Relaxed crystal structures

AgAlS2 (I-42d), relaxed in r2SCANh:
{"group": "I-42d", "cell": {"a": 5.732, "c": 10.334}, "sites": [["Ag", "4a", 0, 0, 0], ["Al", "4b", 0, 0, 0.5], ["S", "8d", 0.2963, 0.25, 0.125]]}

DyAgSe2 (I41md), relaxed in r2SCANh:
{"group": "I4_1md", "cell": {"a": 5.654, "c": 12.314}, "sites": [["Ag", "4a", 0, 0, 0], ["Dy", "4a", 0, 0, 0.4645], ["Se", "4a", 0, 0, 0.2306], ["Se", "4a", 0, 0, 0.6949]]}

TbAgTe2 (P-421m), relaxed in r2SCANh:
{"group": "P-42_1m", "cell": {"a": 7.165, "c": 4.676}, "sites": [["Ag", "2a", 0, 0, 0], ["Tb", "2c", 0, 0.5, 0.2038], ["Te", "4e", 0.2019, 0.7019, 0.7182]]}

AgScSe2 (P-3m1), relaxed in r2SCANh:
{"group": "P-3m1", "cell": {"a": 3.895, "c": 6.642}, "sites": [["Ag", "1a", 0, 0, 0], ["Sc", "1b", 0, 0, 0.5], ["Se", "2d", "1/3", "2/3", 0.2697]]}

BaAg2SnS4 (I222), relaxed in r2SCANh:
{"group": "I222", "cell": {"a": 6.857, "b": 7.227, "c": 8.183}, "sites": [["Ag", "4i", 0, 0, 0.3098], ["Ba", "2b", 0.5, 0, 0], ["Sn", "2d", 0, 0.5, 0], ["S", "8k", 0.2022, 0.3088, 0.169]]}

RbAgHfTe3 (P21/m), relaxed in r2SCANh:
{"group": "P2_1/m", "cell": {"a": 9.19, "b": 4.245, "c": 10.909, "beta": 111.82}, "sites": [["Rb", "2e", 0.2511, 0.25, 0.2177], ["Ag", "2e", 0.4267, 0.25, 0.9017], ["Hf", "2e", 0.8084, 0.25, 0.3346], ["Te", "2e", 0.3945, 0.25, 0.6377], ["Te", "2e", 0.7607, 0.25, 0.0639], ["Te", "2e", 0.9562, 0.25, 0.6278]]}

TmAgS2 (I41md), relaxed in r2SCANh:
{"group": "I4_1md", "cell": {"a": 5.353, "c": 11.868}, "sites": [["Ag", "4a", 0, 0, 0], ["Tm", "4a", 0, 0, 0.4626], ["S", "4a", 0, 0, 0.2334], ["S", "4a", 0, 0, 0.6876]]}

BaYAgSe3 (Cmcm), relaxed in r2SCANh:
{"group": "Cmcm", "cell": {"a": 4.275, "b": 14.202, "c": 10.749}, "sites": [["Ag", "4c", 0, 0.469, 0.25], ["Ba", "4c", 0, 0.75, 0.25], ["Y", "4a", 0, 0, 0], ["Se", "4c", 0, 0.0785, 0.25], ["Se", "8f", 0, 0.3645, 0.0502]]}

BaErAgS3 (C2/m), relaxed in r2SCANh:
{"group": "C2/m", "cell": {"a": 17.43, "b": 4.028, "c": 8.555, "beta": 102.96}, "sites": [["Ag", "4i", 0.0183, 0, 0.7103], ["Ba", "4i", 0.3642, 0, 0.9299], ["Er", "4i", 0.3362, 0, 0.4201], ["S", "2a", 0, 0, 0], ["S", "2d", 0, 0.5, 0.5], ["S", "4i", 0.1748, 0, 0.3706], ["S", "4i", 0.1762, 0, 0.7993]]}
